Relaxed point defects in TaMo2W2 (I4/mmm)

Each is one defect in a periodic cell, named by the atoms that it adds and removes. Nearby atoms may have rearranged, and its site needn't be the most stable one. Unless it was free, the lattice is the bulk crystal's, which may come from another functional.

Cu in place of one Ta atom (CuMo20Ta9W20), relaxed in r2SCAN:
50
Lattice="1.5892 -4.7675 7.9934 -1.5892 4.7675 7.9934 -9.5349 -3.1783 0" pbc="T T T"
Cu -9.531 -3.176 0.001
Mo -4.763 -1.587 1.645
Mo -7.944 -1.592 1.661
Mo -1.581 -1.58 1.662
W -9.53 -3.175 3.165
W -6.36 -3.175 3.187
W -3.165 0.002 3.187
W -7.936 -4.771 4.812
W -4.755 -4.763 4.806
W -7.941 -1.591 4.808
W -4.763 -1.586 4.807
W -1.584 -1.582 4.808
W -4.77 1.59 4.806
W -1.589 1.599 4.812
Mo -9.53 -3.175 6.341
Mo -3.167 -3.179 6.348
Mo 0.012 -3.179 6.34
Mo -9.536 0.007 6.34
Mo -6.358 0.007 6.348
Mo -6.355 -3.183 6.351
Mo -3.17 0.01 6.351
Ta -7.938 -4.811 7.995
Ta -4.756 -4.772 7.995
Ta -1.534 -4.769 7.995
Ta -7.951 -1.589 7.995
Ta -4.762 -1.586 7.995
Ta -1.574 -1.583 7.995
Ta -7.99 1.596 7.995
Ta -4.768 1.599 7.995
Ta -1.587 1.639 7.995
Mo -6.355 -3.182 9.64
Mo -3.167 -3.179 9.643
Mo -6.358 0.007 9.642
Mo -3.17 0.01 9.64
Mo -9.53 -3.175 9.65
Mo 0.012 -3.179 9.651
Mo -9.536 0.006 9.65
W -7.935 -4.771 11.178
W -4.755 -4.763 11.184
W -7.941 -1.591 11.182
W -4.763 -1.586 11.184
W -1.584 -1.582 11.182
W -4.77 1.59 11.185
W -1.589 1.598 11.178
W -9.53 -3.176 12.826
W -6.361 -3.175 12.804
W -3.164 0.002 12.804
Mo -7.944 -1.592 14.329
Mo -4.763 -1.587 14.345
Mo -1.581 -1.58 14.329

Cu in place of one W atom (CuMo20Ta10W19), relaxed in r2SCAN:
50
Lattice="1.5892 -4.7675 7.9934 -1.5892 4.7675 7.9934 -9.5349 -3.1783 0" pbc="T T T"
Ta 0 0 0.041
Mo -4.767 -1.589 1.65
Mo -7.941 -1.585 1.655
Mo -1.594 -1.594 1.655
W -6.385 -3.176 3.185
W -3.15 -0.002 3.185
Cu 0 0 3.223
W -7.941 -4.774 4.803
W -4.765 -4.765 4.806
W -7.941 -1.587 4.806
W -4.767 -1.589 4.805
W -1.594 -1.592 4.806
W -4.77 1.586 4.806
W -1.594 1.595 4.803
Mo -6.362 -3.179 6.34
Mo -3.18 -3.18 6.347
Mo -0.001 -3.177 6.344
Mo -9.534 -0.001 6.344
Mo -6.355 0.002 6.347
Mo -3.173 0.001 6.34
Mo 0 0 6.301
Ta -7.941 -4.775 7.993
Ta -4.76 -4.763 7.985
Ta -1.578 -4.769 7.995
Ta -7.946 -1.594 7.984
Ta -4.767 -1.589 7.984
Ta -1.589 -1.585 7.984
Ta -7.957 1.591 7.995
Ta -4.775 1.585 7.985
Ta -1.593 1.596 7.993
Mo -6.357 -3.179 9.642
Mo -3.178 -3.177 9.642
Mo -0.005 -3.172 9.65
Mo -9.53 -0.006 9.65
Mo -6.357 -0.001 9.642
Mo -3.178 0.001 9.642
Mo 0 0 9.636
W -7.942 -4.794 11.179
W -4.757 -4.767 11.177
W -7.949 -1.597 11.179
W -4.767 -1.589 11.176
W -1.586 -1.581 11.179
W -4.778 1.589 11.177
W -1.593 1.615 11.179
W -6.361 -3.179 12.8
W -3.174 0.001 12.8
W 0 0 12.809
Mo -7.948 -1.594 14.345
Mo -4.767 -1.589 14.338
Mo -1.587 -1.585 14.345

Cu in place of one Mo atom (CuMo19Ta10W20), relaxed in r2SCAN:
50
Lattice="1.5892 -4.7675 7.9934 -1.5892 4.7675 7.9934 -9.5349 -3.1783 0" pbc="T T T"
Ta -9.53 -3.175 0.016
Mo -7.94 -1.593 1.656
Mo -4.762 -1.586 1.653
Mo -1.585 -1.579 1.656
W -9.53 -3.176 3.236
W -6.354 -3.177 3.186
W -3.17 0.004 3.186
W -7.934 -4.77 4.805
W -4.759 -4.763 4.814
W -7.936 -1.582 4.805
W -4.762 -1.586 4.812
W -1.589 -1.59 4.805
W -4.766 1.591 4.814
W -1.591 1.598 4.805
Cu -9.53 -3.176 6.312
Mo -6.381 -3.176 6.34
Mo 0.002 -3.147 6.34
Mo -9.527 -0.025 6.34
Mo -3.143 0.003 6.34
Mo -3.182 -3.173 6.35
Mo -6.343 0 6.35
Ta -7.955 -4.754 7.982
Ta -4.768 -4.764 7.997
Ta -1.584 -4.756 7.994
Ta -7.952 -1.603 7.989
Ta -4.762 -1.586 7.994
Ta -1.573 -1.569 7.989
Ta -7.941 1.584 7.994
Ta -4.757 1.591 7.997
Ta -1.57 1.582 7.982
Mo -6.36 -3.179 9.64
Mo -3.177 -3.176 9.648
Mo 0.004 -3.168 9.641
Mo -9.529 -0.005 9.641
Mo -6.348 0.003 9.647
Mo -3.165 0.006 9.639
Mo -9.53 -3.176 9.659
W -7.936 -4.769 11.181
W -4.76 -4.763 11.178
W -7.938 -1.587 11.181
W -4.762 -1.586 11.18
W -1.587 -1.585 11.181
W -4.765 1.59 11.178
W -1.589 1.596 11.18
W -9.53 -3.175 12.811
W -6.353 -3.174 12.806
W -3.172 0.002 12.806
Mo -7.946 -1.594 14.346
Mo -4.763 -1.586 14.341
Mo -1.579 -1.579 14.346
